Relaxed structures from a DFT study of a vacancy of N next to interstitial H in Si2N2O (Cmc21)

They can include metastable forms, forms that only their symmetry keeps from distorting, and reference structures, such as a clean host or a free molecule. Many lattices were held, and may come from another functional. Learned potentials proposed many of the starting structures, and made any amorphous part.

A supercell with the defect (1 H, 63 N, 32 O and 64 Si atoms, charge +1, net moment 1 μB), relaxed in HSE06:
160
Lattice="4.4423 8.2515 -9.7118 -4.4423 -8.2515 -9.7118 -13.327 -2.7505 0" pbc="T T T"
N -1.939 -0.696 -18.669
Si -11.731 -3.574 -16.998
Si -10.46 -0.823 -17.003
Si -7.328 -0.802 -17.001
Si -1.543 -0.824 -17.006
O -13.301 -3.888 -16.76
O -8.886 -1.147 -16.751
N -2.435 -2.077 -16.254
N -11.36 -2.072 -16.24
N -6.364 -2.022 -16.226
N -6.943 0.698 -16.235
N -1.938 0.674 -16.235
Si -10.489 -4.669 -14.554
Si -11.745 -1.913 -14.573
Si -2.764 -1.881 -14.591
Si -5.864 -1.649 -14.638
Si -10.476 0.829 -14.573
Si -1.54 0.85 -14.567
Si -7.342 0.893 -14.574
Si -7.391 -4.817 -14.516
O -4.31 -1.38 -14.4
O -8.894 -4.321 -14.268
O -8.909 1.185 -14.329
O 0.023 1.211 -14.346
H -6.068 -2.986 -13.882
N -10.823 -6.187 -13.812
N -11.406 -3.429 -13.807
N -2.482 -3.406 -13.845
N -10.813 -0.684 -13.818
N -1.842 -0.671 -13.81
N -6.927 -0.616 -13.817
N -6.397 2.098 -13.807
N -2.485 2.071 -13.807
Si -6.087 -3.648 -12.156
Si -2.891 -3.571 -12.188
Si -7.317 -0.809 -12.151
Si -7.335 -6.406 -12.102
Si -10.473 -6.338 -12.134
O -4.502 -3.915 -12.13
Si -11.759 -3.578 -12.127
Si -10.461 -0.826 -12.145
Si -1.558 -0.826 -12.125
Si -6.006 1.929 -12.139
Si -2.863 1.925 -12.135
Si -1.582 4.674 -12.13
Si 1.558 4.661 -12.136
O -8.906 -6.692 -11.877
O -8.882 -1.137 -11.925
O -4.436 1.598 -11.911
O -0.012 4.355 -11.878
O -13.323 -3.91 -11.837
N -15.337 -7.566 -11.392
N -11.4 -7.572 -11.385
N -6.957 -4.88 -11.372
N -10.823 -4.822 -11.389
N -11.375 -2.07 -11.385
N -6.44 -2.123 -11.444
N -2.528 -2.071 -11.411
N -10.836 0.675 -11.385
N -6.917 0.673 -11.379
N -1.95 0.68 -11.373
N -6.375 3.431 -11.378
N -2.493 3.428 -11.364
N 1.946 6.163 -11.379
Si -16.192 -10.178 -9.712
Si -14.925 -7.416 -9.724
Si -11.775 -7.416 -9.717
Si -6.006 -7.443 -9.702
Si -10.469 -4.675 -9.712
Si -7.329 -4.7 -9.689
Si -11.752 -1.921 -9.713
Si -6.045 -1.947 -9.744
Si -2.89 -1.921 -9.731
Si -10.456 0.825 -9.714
Si -7.308 0.827 -9.708
Si -1.572 0.829 -9.702
Si -6.003 3.574 -9.706
Si -2.86 3.585 -9.691
Si -1.582 6.334 -9.699
Si 1.568 6.319 -9.709
O -13.35 -7.096 -9.494
O -4.439 -7.11 -9.464
O -8.893 -4.366 -9.464
O -4.473 -1.615 -9.539
O 0.001 1.139 -9.464
O -8.881 1.154 -9.481
O -0.005 6.649 -9.468
O -4.433 3.891 -9.449
N -15.278 -8.926 -8.962
N -11.389 -8.919 -8.953
N -10.849 -6.179 -8.956
N -6.94 -6.204 -8.951
N -11.38 -3.429 -8.958
N -6.397 -3.448 -8.971
N -2.517 -3.424 -8.967
N -10.824 -0.684 -8.96
N -6.95 -0.7 -8.976
N -1.974 -0.681 -8.96
N -6.92 4.821 -8.956
N 1.936 4.809 -8.957
N -6.374 2.062 -8.948
N -2.468 2.086 -8.923
N -1.956 4.832 -8.91
Si -10.457 -6.317 -7.289
Si -7.312 -6.343 -7.275
Si -11.759 -3.577 -7.288
Si -6.021 -3.587 -7.289
Si -2.879 -3.582 -7.293
Si -10.454 -0.834 -7.289
Si -7.308 -0.838 -7.292
Si -1.58 -0.846 -7.293
Si -6 1.923 -7.276
Si -2.84 1.924 -7.259
Si 1.592 4.674 -7.282
Si -1.557 4.699 -7.242
O -13.332 -3.908 -7.056
O -4.449 -3.908 -7.056
O -8.889 -6.659 -7.045
O -8.881 -1.149 -7.043
O -4.417 1.647 -7.006
O 0.013 4.393 -6.992
N -15.279 -7.57 -6.536
N -10.83 -4.813 -6.529
N -6.939 -4.829 -6.53
N -11.387 -2.068 -6.53
N -6.391 -2.08 -6.533
N -2.504 -2.079 -6.53
N -10.826 0.673 -6.537
N -6.915 0.669 -6.533
N -1.939 0.664 -6.519
N -6.375 3.433 -6.518
N -2.449 3.44 -6.441
Si -10.45 -4.654 -4.858
Si -7.306 -4.674 -4.854
Si -11.752 -1.915 -4.857
Si -6.018 -1.927 -4.856
Si -2.882 -1.942 -4.857
Si -10.447 0.832 -4.871
Si -7.304 0.817 -4.861
Si -1.551 0.765 -4.853
O -8.877 -4.35 -4.615
O -4.447 -1.59 -4.619
O -8.876 1.153 -4.629
O -0.002 1.151 -4.601
N -2.529 -3.45 -4.101
N -11.372 -3.417 -4.098
N -6.388 -3.432 -4.094
N -10.843 -0.663 -4.105
N -6.943 -0.687 -4.097
N -1.926 -0.727 -4.096
N -2.532 1.969 -4.075
Si -11.744 -3.581 -2.426
Si -1.557 -0.868 -2.42
Si -10.481 -0.82 -2.432
Si -7.329 -0.831 -2.425
O -13.313 -3.925 -2.182
O -8.907 -1.125 -2.185
N -11.389 -2.07 -1.674
N -6.414 -2.075 -1.656
N -1.937 0.641 -1.661
